Relaxed structures: F-43m LiAlSi(110) on C2/m AlWO4(20-1)

3 cells of LiAlSi(110) on 2 of AlWO4(20-1), with [001] along [010]; the film is strained by +0.5% and −3.4% in the plane and +0.8% along its normal. The learned potential PET-MAD placed the film on the substrate, for up to three pairs of terminations. DFT then relaxed up to 6 Å on each side of the interface, with the rest of the substrate held and the rest of the film rigid, and the same atoms of each slab alone.

The interface (61 Al, 33 Li, 112 O, 33 Si and 28 W atoms), relaxed in r2SCAN+rVV10:
267
Lattice="5.7096 0 0 0 12.6005 0 0 0 60.48" pbc="T T F"
O 0.003 0.028 7.495
O 2.857 6.328 7.495
O -0.001 6.24 7.745
O 2.854 12.54 7.745
O 1.408 1.936 8.87
O 4.301 1.933 8.869
O 1.464 4.305 8.864
O 4.245 4.303 8.864
W 1.528 6.264 8.887
W 4.185 6.264 8.884
O 1.446 8.233 8.869
O 4.263 8.236 8.87
O 1.391 10.604 8.864
O 4.318 10.605 8.864
W 1.33 12.564 8.884
W 4.383 12.565 8.887
Al 0 3.148 9.07
Al 2.855 9.448 9.07
Al 2.855 3.077 9.231
Al 0 9.378 9.231
O 0 6.297 10.241
O 2.855 12.597 10.241
O 2.853 6.253 10.365
O 5.708 12.553 10.365
O 5.707 3.159 10.842
O 2.853 9.459 10.842
O 2.856 3.108 11.015
O 0.001 9.408 11.015
Al 2.854 0.025 12.166
Al 5.709 6.325 12.166
O 1.387 1.226 12.258
O 4.321 1.225 12.259
W 1.299 3.134 12.329
W 4.411 3.133 12.329
O 1.399 5.04 12.262
O 4.31 5.04 12.263
O 1.466 7.525 12.259
O 4.242 7.527 12.258
W 1.556 9.433 12.329
W 4.154 9.434 12.329
O 1.456 11.34 12.263
O 4.254 11.34 12.262
Al 2.854 6.242 12.372
Al 5.709 12.543 12.372
O 2.855 3.146 13.608
O 0 9.446 13.608
O 0 3.112 13.796
O 2.855 9.412 13.796
O 2.855 0.006 14.098
O 0 6.307 14.098
O 2.855 6.273 14.286
O 0 12.573 14.286
Al 2.855 3.166 15.481
Al 0 9.466 15.481
O 1.448 1.886 15.59
O 4.261 1.886 15.59
O 1.407 4.386 15.58
O 4.303 4.386 15.58
W 1.302 6.286 15.585
W 4.407 6.286 15.585
O 1.407 8.186 15.59
O 4.303 8.186 15.59
O 1.448 10.686 15.58
O 4.261 10.686 15.58
W 1.552 12.586 15.585
W 4.157 12.586 15.585
Al 0 3.106 15.689
Al 2.855 9.406 15.689
O 0 -0.001 16.883
O 2.855 6.3 16.883
O 0 6.266 17.072
O 2.855 12.566 17.072
O 2.855 3.16 17.373
O 0 9.46 17.373
O 0 3.126 17.562
O 2.855 9.426 17.562
Al 0 0.02 18.756
Al 2.855 6.32 18.756
O 1.448 1.239 18.855
O 4.261 1.239 18.855
W 1.552 3.14 18.86
W 4.157 3.14 18.86
O 1.448 5.04 18.865
O 4.261 5.04 18.865
O 1.407 7.54 18.855
O 4.303 7.54 18.855
W 1.302 9.44 18.86
W 4.407 9.44 18.86
O 1.407 11.34 18.865
O 4.303 11.34 18.865
Al 0 6.26 18.964
Al 2.855 12.56 18.964
O 0 3.153 20.158
O 2.855 9.453 20.158
O 2.855 3.119 20.347
O 0 9.419 20.347
O 0 0.014 20.648
O 2.855 6.314 20.648
O 0 6.28 20.837
O 2.855 12.58 20.837
Al 0 3.173 22.031
Al 2.855 9.473 22.031
O 1.407 1.893 22.14
O 4.303 1.893 22.14
O 1.448 4.393 22.13
O 4.261 4.393 22.13
W 1.552 6.293 22.135
W 4.157 6.293 22.135
O 1.448 8.194 22.14
O 4.261 8.194 22.14
O 1.407 10.693 22.13
O 4.303 10.693 22.13
W 1.302 12.593 22.135
W 4.407 12.593 22.135
Al 2.855 3.113 22.239
Al 0 9.413 22.239
O 2.855 0.006 23.433
O 0 6.307 23.433
O 2.855 6.273 23.622
O 0 12.573 23.622
O 0 3.167 23.923
O 2.855 9.467 23.923
O 2.855 3.133 24.112
O 0 9.433 24.112
Al 2.864 0.029 25.315
Al 5.705 6.333 25.297
O 1.413 1.252 25.43
O 4.31 1.25 25.413
W 1.298 3.148 25.408
W 4.406 3.148 25.397
O 1.403 5.047 25.445
O 4.302 5.05 25.428
O 1.446 7.548 25.413
O 4.258 7.549 25.399
W 1.562 9.443 25.406
W 4.152 9.445 25.4
O 1.455 11.341 25.448
O 4.268 11.341 25.434
Al 2.854 6.271 25.549
Al 0.005 12.566 25.547
O 2.869 3.175 26.733
O 5.703 9.444 26.733
O 5.68 3.131 26.902
O 2.874 9.383 26.921
O 2.899 0.016 27.203
O 5.68 6.363 27.191
O 2.86 6.337 27.431
O 0.009 12.588 27.422
Al 0.022 9.505 28.529
Al 2.831 3.179 28.567
W 1.635 -0.001 28.73
Al 5.708 3.087 28.687
W 1.203 6.29 28.731
W 4.475 6.299 28.718
Al 2.858 9.397 28.719
W 4.13 12.557 28.731
O 1.469 1.95 28.77
O 1.379 4.359 28.809
O 1.374 8.261 28.92
O 1.462 10.645 28.87
O 4.283 10.623 28.902
O 4.234 1.971 28.982
O 4.271 4.347 28.985
O 4.354 8.275 29.109
O 0.042 0.177 30.12
O 2.83 6.375 30.194
O 5.655 6.127 30.411
O 2.912 12.503 30.406
Li 3.802 1.576 30.939
Li 3.705 4.733 30.922
Li 4.957 7.848 31.058
Al 0.672 0.841 31.723
Si 1.923 3.051 31.657
Si 2.321 7.103 31.723
Si 2.339 11.637 31.819
Al 0.741 5.201 31.859
Al 1.486 9.391 31.991
Si 5.251 9.362 33.647
Si 4.899 1 33.705
Al 3.4 3.059 33.693
Li 0.637 3.043 33.83
Si 4.915 5.117 33.761
Li 0.783 7.134 33.815
Al 3.74 7.29 33.761
Al 3.738 11.417 33.802
Li 0.779 11.616 33.791
Al 0.739 0.978 35.814
Al 0.745 5.135 35.833
Si 2.225 7.266 35.839
Al 0.825 9.353 35.849
Li 3.705 9.358 35.803
Li 3.599 0.982 35.855
Si 2.166 3.057 35.889
Li 3.597 5.13 35.876
Si 2.217 11.447 35.854
Si 5.059 0.956 37.954
Li 0.776 3.056 37.954
Al 3.631 3.056 37.954
Si 5.059 5.156 37.954
Li 0.776 7.256 37.954
Al 3.631 7.256 37.954
Si 5.059 9.357 37.954
Li 0.776 11.457 37.954
Al 3.631 11.457 37.954
Al 0.776 0.956 40.06
Li 3.631 0.956 40.06
Si 2.204 3.056 40.06
Al 0.776 5.156 40.06
Li 3.631 5.156 40.06
Si 2.204 7.256 40.06
Al 0.776 9.357 40.06
Li 3.631 9.357 40.06
Si 2.204 11.457 40.06
Si 5.059 0.956 42.167
Li 0.776 3.056 42.167
Al 3.631 3.056 42.167
Si 5.059 5.156 42.167
Li 0.776 7.256 42.167
Al 3.631 7.256 42.167
Si 5.059 9.357 42.167
Li 0.776 11.457 42.167
Al 3.631 11.457 42.167
Al 0.776 0.956 44.274
Li 3.631 0.956 44.274
Si 2.204 3.056 44.274
Al 0.776 5.156 44.274
Li 3.631 5.156 44.274
Si 2.204 7.256 44.274
Al 0.776 9.357 44.274
Li 3.631 9.357 44.274
Si 2.204 11.457 44.274
Si 5.059 0.956 46.38
Li 0.776 3.056 46.38
Al 3.631 3.056 46.38
Si 5.059 5.156 46.38
Li 0.776 7.256 46.38
Al 3.631 7.256 46.38
Si 5.059 9.357 46.38
Li 0.776 11.457 46.38
Al 3.631 11.457 46.38
Al 0.786 0.958 48.479
Li 3.636 0.961 48.472
Si 2.215 3.061 48.458
Al 0.786 5.159 48.479
Li 3.636 5.161 48.472
Si 2.215 7.261 48.458
Al 0.786 9.359 48.479
Li 3.636 9.361 48.472
Si 2.215 11.461 48.458
Li 0.749 3.063 50.535
Li 0.749 7.263 50.535
Li 0.749 11.463 50.535
Si 5.014 0.962 50.579
Al 3.58 3.062 50.626
Si 5.014 5.163 50.579
Al 3.58 7.262 50.626
Si 5.014 9.363 50.579
Al 3.58 11.462 50.626
Al 1.179 0.961 52.19
Al 1.179 5.162 52.19
Al 1.179 9.362 52.19
Si 2.26 3.061 52.764
Si 2.26 7.261 52.764
Si 2.26 11.462 52.764
Li 3.848 0.962 53.031
Li 3.848 5.162 53.031
Li 3.848 9.363 53.031

The strained slab of F-43m LiAlSi(110) alone (33 Al, 33 Li and 33 Si atoms), relaxed in r2SCAN+rVV10:
99
Lattice="5.7096 0 0 0 12.6005 0 0 0 35.84" pbc="T T F"
Li 3.848 0.963 7.012
Li 3.848 5.163 7.012
Li 3.848 9.363 7.012
Si 2.27 3.062 7.294
Si 2.27 7.262 7.294
Si 2.271 11.462 7.294
Al 1.163 0.962 7.859
Al 1.163 5.162 7.859
Al 1.163 9.362 7.859
Si 5.013 0.961 9.481
Al 3.587 3.061 9.456
Si 5.013 5.161 9.482
Al 3.587 7.261 9.456
Si 5.013 9.362 9.481
Al 3.587 11.461 9.456
Li 0.741 3.062 9.556
Li 0.741 7.262 9.556
Li 0.741 11.462 9.556
Al 0.782 0.96 11.613
Li 3.637 0.96 11.614
Si 2.212 3.06 11.612
Al 0.782 5.16 11.613
Li 3.637 5.16 11.614
Si 2.212 7.26 11.612
Al 0.782 9.36 11.613
Li 3.637 9.361 11.614
Si 2.212 11.46 11.612
Si 5.058 0.958 13.711
Li 0.776 3.058 13.711
Al 3.631 3.058 13.711
Si 5.058 5.158 13.711
Li 0.776 7.258 13.711
Al 3.631 7.258 13.711
Si 5.058 9.359 13.711
Li 0.776 11.459 13.711
Al 3.631 11.459 13.711
Al 0.776 0.958 15.818
Li 3.631 0.958 15.818
Si 2.204 3.058 15.818
Al 0.776 5.158 15.818
Li 3.631 5.158 15.818
Si 2.204 7.258 15.818
Al 0.776 9.359 15.818
Li 3.631 9.359 15.818
Si 2.204 11.459 15.818
Si 5.058 0.958 17.925
Li 0.776 3.058 17.925
Al 3.631 3.058 17.925
Si 5.058 5.158 17.925
Li 0.776 7.258 17.925
Al 3.631 7.258 17.925
Si 5.058 9.359 17.925
Li 0.776 11.459 17.925
Al 3.631 11.459 17.925
Al 0.776 0.958 20.031
Li 3.631 0.958 20.031
Si 2.204 3.058 20.031
Al 0.776 5.158 20.031
Li 3.631 5.158 20.031
Si 2.204 7.258 20.031
Al 0.776 9.359 20.031
Li 3.631 9.359 20.031
Si 2.204 11.459 20.031
Si 5.058 0.958 22.138
Li 0.776 3.058 22.138
Al 3.631 3.058 22.138
Si 5.058 5.158 22.138
Li 0.776 7.258 22.138
Al 3.631 7.258 22.138
Si 5.058 9.359 22.138
Li 0.776 11.459 22.138
Al 3.631 11.459 22.138
Al 0.786 0.961 24.237
Li 3.636 0.963 24.23
Si 2.215 3.063 24.216
Al 0.786 5.161 24.237
Li 3.636 5.163 24.23
Si 2.215 7.263 24.216
Al 0.786 9.361 24.237
Li 3.636 9.363 24.23
Si 2.215 11.463 24.216
Si 5.014 0.965 26.337
Li 0.749 3.065 26.293
Si 5.014 5.165 26.337
Li 0.749 7.265 26.293
Si 5.014 9.365 26.337
Li 0.749 11.465 26.293
Al 3.58 3.064 26.384
Al 3.58 7.264 26.384
Al 3.58 11.464 26.384
Al 1.179 0.964 27.948
Al 1.179 5.164 27.948
Al 1.179 9.364 27.948
Si 2.26 3.063 28.522
Si 2.26 7.264 28.522
Si 2.26 11.464 28.522
Li 3.848 0.964 28.788
Li 3.848 5.165 28.788
Li 3.848 9.365 28.788
